Relaxed crystal structures

BaLaNiRuO6 (R3), relaxed in r2SCAN+U:
{"group": "R3", "cell": {"a": 5.647, "c": 13.666}, "sites": [["Ni", "3a", 0, 0, 0], ["Ba", "3a", 0, 0, 0.2486], ["Ru", "3a", 0, 0, 0.4995], ["La", "3a", 0, 0, 0.7495], ["O", "9b", 0.1054, 0.3444, 0.0836], ["O", "9b", 0.8598, 0.657, 0.9142]]}

BaLaNiTcO6 (P1), relaxed in r2SCAN+U:
{"group": "P1", "cell": {"a": 5.607, "b": 5.624, "c": 5.631, "alpha": 119.48, "beta": 90.82, "gamma": 119.3}, "sites": [["Ba", "1a", 0, 0, 0], ["La", "1a", 0.4935, 0.0069, 0.4988], ["Ni", "1a", 0.2513, 0.499, 0.7503], ["Tc", "1a", 0.7537, 0.502, 0.2509], ["O", "1a", 0.027, 0.5446, 0.0446], ["O", "1a", 0.035, 0.9922, 0.533], ["O", "1a", 0.4934, 0.0103, 0.9283], ["O", "1a", 0.4944, 0.4586, 0.4809], ["O", "1a", 0.5363, 0.5804, 0.0664], ["O", "1a", 0.9361, 0.4172, 0.4694]]}

Ni2RhTiO6 (R3), relaxed in r2SCAN+U:
{"group": "R3", "cell": {"a": 5.016, "c": 13.892}, "sites": [["Ni", "3a", 0, 0, 0.351], ["Ni", "3a", 0, 0, 0.6481], ["Ti", "3a", 0, 0, 0.1506], ["Rh", "3a", 0, 0, 0.8468], ["O", "9b", 0.3051, 0.0034, 0.2495], ["O", "9b", 0.6819, 0.9897, 0.7539]]}

LaAcNiGaO6 (Cm), relaxed in r2SCAN+U:
{"group": "Cm", "cell": {"a": 9.573, "b": 5.464, "c": 5.517, "beta": 124.08}, "sites": [["La", "2a", 0, 0, 0], ["Ni", "2a", 0.2528, 0, 0.7607], ["Ga", "2a", 0.7527, 0, 0.2586], ["Ac", "2a", 0.5039, 0, 0.5124], ["O", "2a", 0.5131, 0, 0.0646], ["O", "2a", 0.9916, 0, 0.4338], ["O", "4b", 0.2214, 0.24, 0.9774], ["O", "4b", 0.2832, 0.2515, 0.5518]]}

Na2NiIO6 (P1), relaxed in r2SCAN+U:
{"group": "P1", "cell": {"a": 5.08, "b": 5.095, "c": 5.99, "alpha": 65.07, "beta": 89.79, "gamma": 61.51}, "sites": [["Na", "1a", 0, 0, 0], ["Na", "1a", 0.2814, 0.4377, 0.847], ["Ni", "1a", 0.8068, 0.3892, 0.4216], ["I", "1a", 0.4787, 0.0415, 0.4399], ["O", "1a", 0.1016, 0.4615, 0.2374], ["O", "1a", 0.2361, 0.9456, 0.6522], ["O", "1a", 0.4383, 0.8906, 0.2161], ["O", "1a", 0.6, 0.1985, 0.635], ["O", "1a", 0.6982, 0.225, 0.2311], ["O", "1a", 0.8278, 0.591, 0.6266]]}

Ni2ScMoO6 (P1), relaxed in r2SCAN+U:
{"group": "P1", "cell": {"a": 5.111, "b": 5.135, "c": 5.549, "alpha": 62.53, "beta": 62.82, "gamma": 60.61}, "sites": [["Ni", "1a", 0, 0, 0], ["Ni", "1a", 0.4991, 0.4928, 0.4997], ["Sc", "1a", 0.1986, 0.2061, 0.3818], ["Mo", "1a", 0.6983, 0.6939, 0.8968], ["O", "1a", 0.0901, 0.4146, 0.7085], ["O", "1a", 0.3098, 0.8957, 0.1931], ["O", "1a", 0.4387, 0.7865, 0.7008], ["O", "1a", 0.6073, 0.2998, 0.1909], ["O", "1a", 0.803, 0.0777, 0.6973], ["O", "1a", 0.9001, 0.6023, 0.1855]]}

NaLaNiRhO6 (Cm), relaxed in r2SCAN:
{"group": "Cm", "cell": {"a": 9.381, "b": 5.426, "c": 5.47, "beta": 125.39}, "sites": [["Na", "2a", 0, 0, 0], ["La", "2a", 0.4995, 0, 0.5173], ["Ni", "2a", 0.7488, 0, 0.2615], ["Rh", "2a", 0.2474, 0, 0.7601], ["O", "2a", 0.0064, 0, 0.4291], ["O", "2a", 0.4993, 0, 0.0891], ["O", "4b", 0.2116, 0.2466, 0.9715], ["O", "4b", 0.3002, 0.2502, 0.5685]]}

LiMgNiTeO6 (P1), relaxed in r2SCAN+U:
{"group": "P1", "cell": {"a": 4.999, "b": 5.008, "c": 5.437, "alpha": 63.08, "beta": 64.37, "gamma": 61.27}, "sites": [["Li", "1a", 0, 0, 0], ["Mg", "1a", 0.2674, 0.2686, 0.1826], ["Ni", "1a", 0.4677, 0.465, 0.5935], ["Te", "1a", 0.7904, 0.7859, 0.6364], ["O", "1a", 0.0441, 0.6726, 0.8689], ["O", "1a", 0.1823, 0.5599, 0.3948], ["O", "1a", 0.4138, 0.0651, 0.8408], ["O", "1a", 0.5615, 0.8443, 0.3921], ["O", "1a", 0.6686, 0.4096, 0.8483], ["O", "1a", 0.8643, 0.1701, 0.3753]]}
